Relaxed structures: P41212 SiO2(100) on F-43m CdS(110)

2 cells of SiO2(100) on 3 of CdS(110), with [001] along [1-1-2]; the film is strained by +4.7% and +2.5% in the plane and −0.5% along its normal. The learned potential PET-MAD placed the film on the substrate, for up to three pairs of terminations. DFT then relaxed up to 6 Å on each side of the interface, with the rest of the substrate held and the rest of the film rigid, and the same atoms of each slab alone.

The strained slab of P41212 SiO2(100) alone (64 O and 32 Si atoms), relaxed in r2SCAN+rVV10:
96
Lattice="4.1451 5.862 0 -8.2902 5.862 0 0 0 32" pbc="T T F"
O -1.559 3.503 6.656
O -5.711 6.45 6.658
O -0.059 0.065 7.339
O -4.204 2.998 7.339
O 1.56 6.897 7.437
O -2.581 9.835 7.438
Si -2.542 2.74 7.529
Si -6.687 5.678 7.529
Si 2.575 5.735 7.605
Si -1.569 8.669 7.607
O 2.006 4.348 8.088
O -2.144 7.283 8.087
O -2.389 2.921 9.172
O -6.533 5.846 9.175
Si 1.728 3.772 9.602
Si -2.418 6.705 9.603
O 0.179 3.436 9.835
O -1.526 5.4 9.834
O -3.966 6.365 9.839
O -5.67 8.328 9.831
Si -1.385 3.803 10.058
Si -5.53 6.733 10.059
O 2.272 4.996 10.525
O -1.873 7.93 10.524
O -1.768 3.463 11.595
O -5.915 6.397 11.596
Si 2.46 5.517 12.051
Si -1.685 8.448 12.051
O 1.552 6.845 12.233
O -2.593 9.776 12.233
O 4.001 5.911 12.345
O -0.144 8.842 12.345
Si -2.734 2.568 12.526
Si -6.879 5.499 12.526
O 1.933 4.322 13.005
O -2.212 7.253 13.005
O -2.27 2.9 14.036
O -6.415 5.831 14.036
Si 1.778 3.776 14.516
Si -2.367 6.707 14.516
O -1.46 5.378 14.699
O -5.605 8.309 14.699
O 0.237 3.382 14.811
O -3.908 6.313 14.811
Si -1.319 3.793 14.992
Si -5.464 6.723 14.992
O 2.306 4.97 15.469
O -1.839 7.901 15.469
O -1.785 3.465 16.502
O -5.93 6.396 16.502
Si 2.46 5.517 16.979
Si -1.685 8.448 16.979
O 1.552 6.845 17.161
O -2.593 9.776 17.161
O 4.001 5.911 17.274
O -0.144 8.842 17.274
Si -2.734 2.568 17.455
Si -6.879 5.499 17.455
O 1.933 4.322 17.934
O -2.212 7.253 17.934
O -2.27 2.9 18.965
O -6.415 5.831 18.965
Si 1.778 3.776 19.445
Si -2.367 6.707 19.445
O -1.46 5.378 19.628
O -5.605 8.309 19.628
O 0.237 3.382 19.739
O -3.908 6.313 19.739
Si -1.319 3.793 19.92
Si -5.464 6.723 19.92
O 2.306 4.97 20.397
O -1.839 7.901 20.397
O -1.736 3.452 21.459
O -5.881 6.383 21.459
Si 2.491 5.479 21.915
Si -1.654 8.41 21.915
O 4.039 5.9 22.133
O 1.6 6.819 22.127
O -0.107 8.831 22.133
O -2.545 9.75 22.127
Si -2.732 2.53 22.357
Si -6.877 5.462 22.357
O 2.026 4.264 22.85
O -2.119 7.195 22.85
O -2.29 2.958 23.89
O -6.435 5.889 23.89
Si -1.147 3.957 24.318
Si -5.293 6.888 24.318
O 0.28 3.361 24.5
Si 1.876 3.986 24.474
O -3.865 6.292 24.5
Si -2.269 6.917 24.474
O -1.447 5.444 24.642
O -5.591 8.374 24.642
O 2.222 5.113 25.433
O -1.923 8.044 25.433

The interface (33 Cd, 64 O, 33 S and 32 Si atoms), relaxed in r2SCAN+rVV10:
162
Lattice="4.1451 5.862 0 -8.2902 5.862 0 0 0 56" pbc="T T F"
S -2.065 1.59 6.916
S -6.21 7.452 6.916
S -2.065 7.452 6.916
Cd 0.007 0.443 7.565
Cd -4.138 6.305 7.565
Cd 0.007 6.305 7.565
Cd -2.067 2.965 9.013
Cd 2.078 2.965 9.013
Cd -2.067 8.827 9.013
S -4.14 4.418 9.182
S 0.005 4.418 9.182
S -4.14 10.28 9.182
Cd 0.003 0.048 11.248
S -2.069 1.511 11.153
Cd -4.142 5.91 11.248
Cd 0.003 5.91 11.248
S -6.214 7.373 11.153
S -2.069 7.373 11.153
Cd -2.072 2.931 13.258
Cd 2.072 2.931 13.258
S -4.145 4.396 13.258
S 0 4.397 13.258
Cd -2.072 8.793 13.258
S -4.145 10.258 13.258
Cd 0 0 15.33
S -2.073 1.466 15.33
Cd -4.145 5.862 15.33
Cd 0 5.862 15.33
S -6.218 7.327 15.33
S -2.073 7.328 15.33
Cd -2.072 2.931 17.403
Cd 2.072 2.931 17.403
S -4.145 4.396 17.403
S 0 4.397 17.403
Cd -2.072 8.793 17.403
S -4.145 10.258 17.403
Cd 0 0 19.475
S -2.073 1.466 19.475
Cd -4.145 5.862 19.475
Cd 0 5.862 19.475
S -6.218 7.327 19.475
S -2.073 7.328 19.475
Cd -2.072 2.931 21.548
Cd 2.072 2.931 21.548
S -4.145 4.396 21.548
S 0 4.397 21.548
Cd -2.072 8.793 21.548
S -4.145 10.258 21.548
Cd 0.105 0.293 23.372
Cd 0.08 5.852 23.633
S -2.042 7.24 23.63
S -2.059 1.565 23.693
Cd -4.147 5.79 23.674
S -6.042 7.466 23.674
S -3.874 10.687 25.438
S -4.182 4.092 25.669
S 0.284 4.3 25.678
Cd -1.897 3.072 25.757
Cd -2.225 8.588 25.8
Cd -5.724 8.931 25.823
S -3.994 8.008 27.409
Cd -4.477 5.66 27.519
Cd 4.013 5.848 27.628
Cd 0.594 5.744 27.695
S -1.792 1.899 28.238
O -1.137 6.799 28.287
O 2.337 4.53 28.451
S -6.397 5.988 29.098
Si -1.212 7.33 29.786
O -1.613 8.91 29.927
Si 2.688 4.391 30.014
Si 1.869 7.291 30.327
O -4.097 9.726 30.33
Si -2.541 10.158 30.344
O 0.275 7.184 30.482
O 2.587 5.894 30.672
O -2.245 6.443 30.688
O 1.65 3.413 30.767
O -1.7 2.518 31.342
O -6.256 4.846 31.807
Si -2.673 6.169 32.22
Si 1.464 3.127 32.345
O -4.241 6.525 32.395
O -2.472 4.621 32.64
O -6.713 7.394 32.592
Si -1.516 3.334 32.724
Si -5.762 6.088 32.724
O 0.041 3.722 32.822
O 2.568 3.978 33.156
O -1.723 7.071 33.161
O -1.861 2.518 34.065
O -5.869 5.55 34.238
Si 2.914 4.366 34.681
Si -1.231 7.297 34.681
O 0.323 6.884 34.863
O -3.822 9.815 34.863
O 2.771 5.95 34.976
O -1.374 8.881 34.976
Si 1.865 7.279 35.157
Si -2.28 10.21 35.157
O 1.963 3.471 35.635
O -2.182 6.402 35.635
O -2.122 1.965 36.666
O -6.267 4.896 36.666
Si 1.499 3.143 37.146
Si -2.646 6.074 37.146
O -0.055 3.555 37.33
O -4.2 6.486 37.33
O -2.503 4.489 37.441
O -6.648 7.42 37.441
Si -1.598 3.159 37.622
Si -5.743 6.09 37.622
O 2.449 4.039 38.099
O -1.696 6.97 38.099
O -1.751 2.611 39.132
O -5.896 5.542 39.132
Si 2.914 4.366 39.61
Si -1.231 7.297 39.61
O 0.323 6.884 39.791
O -3.822 9.815 39.791
O 2.771 5.95 39.904
O -1.374 8.881 39.904
Si 1.865 7.279 40.085
Si -2.28 10.21 40.085
O 1.963 3.471 40.564
O -2.182 6.402 40.564
O -2.122 1.965 41.595
O -6.267 4.896 41.595
Si 1.499 3.143 42.075
Si -2.646 6.074 42.075
O -0.055 3.555 42.258
O -4.2 6.486 42.258
O -2.503 4.489 42.37
O -6.648 7.42 42.37
Si -1.598 3.159 42.55
Si -5.743 6.09 42.55
O 2.449 4.039 43.028
O -1.696 6.97 43.028
O -1.7 2.65 44.082
O -5.845 5.581 44.082
Si 3.054 4.425 44.461
O 0.429 6.862 44.523
Si -1.092 7.356 44.461
O -3.716 9.793 44.523
O 2.903 5.996 44.749
O -1.242 8.927 44.749
Si 1.924 7.272 44.987
Si -2.221 10.203 44.987
O 2.233 3.588 45.611
O -1.912 6.519 45.611
O -2.217 1.835 46.524
Si 1.171 2.812 46.462
O -6.362 4.766 46.524
Si -2.975 5.743 46.462
O -0.214 3.501 46.624
O -4.36 6.432 46.624
O -2.647 4.333 46.995
O -6.792 7.264 46.995
Si -1.649 3.04 47.49
Si -5.794 5.971 47.49
O -1.431 2.864 48.975
O -5.577 5.795 48.975

The strained slab of P41212 SiO2(100) alone (64 O and 32 Si atoms), relaxed in r2SCAN+rVV10:
96
Lattice="4.1451 5.862 0 -8.2902 5.862 0 0 0 34.56" pbc="T T F"
O -1.653 7.314 6.927
O 1.94 6.445 8.239
Si -1.658 7.48 8.43
O -2.669 8.829 8.947
O -0.235 7.843 9.237
Si 2.34 5.301 9.335
O 1.782 3.78 9.419
O -2.323 6.332 9.425
O -4.304 11.006 9.352
Si 1.262 7.387 9.454
Si -2.95 10.23 9.494
O -1.992 2.761 9.991
O -5.987 5.151 10.278
O 1.629 6.169 10.551
Si 1.43 3.287 10.941
Si -2.668 6.263 10.974
O -6.721 7.54 11.095
O -4.188 6.793 11.258
Si -1.609 3.457 11.395
O -0.03 3.787 11.36
Si -5.704 6.324 11.399
O -2.53 4.766 11.559
O -1.68 7.215 11.826
O 2.563 4 11.854
O -1.824 2.605 12.744
O -5.981 5.651 12.832
Si 2.908 4.475 13.356
Si -1.237 7.406 13.356
O 0.317 6.993 13.538
O -3.828 9.924 13.538
O 2.765 6.059 13.651
O -1.38 8.99 13.651
Si 1.859 7.388 13.832
Si -2.286 10.319 13.832
O 1.957 3.58 14.31
O -2.188 6.511 14.31
O -2.128 2.074 15.342
O -6.273 5.005 15.342
Si 1.493 3.252 15.821
Si -2.652 6.183 15.821
O -0.061 3.664 16.005
O -4.206 6.595 16.005
O -2.509 4.598 16.116
O -6.654 7.529 16.116
Si -1.604 3.268 16.297
Si -5.749 6.199 16.297
O 2.443 4.148 16.774
O -1.702 7.079 16.774
O -1.757 2.72 17.807
O -5.902 5.651 17.807
Si 2.908 4.475 18.285
Si -1.237 7.406 18.285
O 0.317 6.993 18.466
O -3.828 9.924 18.466
O 2.765 6.059 18.579
O -1.38 8.99 18.579
Si 1.859 7.388 18.76
Si -2.286 10.319 18.76
O 1.957 3.58 19.239
O -2.188 6.511 19.239
O -2.128 2.074 20.27
O -6.273 5.005 20.27
Si 1.493 3.252 20.75
Si -2.652 6.183 20.75
O -0.061 3.664 20.933
O -4.206 6.595 20.933
O -2.509 4.598 21.045
O -6.654 7.529 21.045
Si -1.604 3.268 21.225
Si -5.749 6.199 21.225
O 2.443 4.148 21.703
O -1.702 7.079 21.703
O -1.706 2.759 22.757
O -5.851 5.69 22.757
Si 3.048 4.534 23.136
Si -1.098 7.465 23.136
O 0.423 6.971 23.198
O -3.722 9.902 23.198
O 2.897 6.105 23.424
O -1.248 9.036 23.424
Si 1.918 7.381 23.663
Si -2.227 10.312 23.663
O 2.227 3.696 24.286
O -1.918 6.627 24.286
Si 1.165 2.921 25.138
Si -2.98 5.852 25.138
O -2.223 1.944 25.199
O -6.368 4.875 25.199
O -0.22 3.61 25.299
O -4.365 6.541 25.299
O -2.653 4.442 25.67
O -6.798 7.373 25.67
Si -1.655 3.148 26.165
Si -5.8 6.079 26.165
O -1.437 2.973 27.65
O -5.582 5.904 27.65
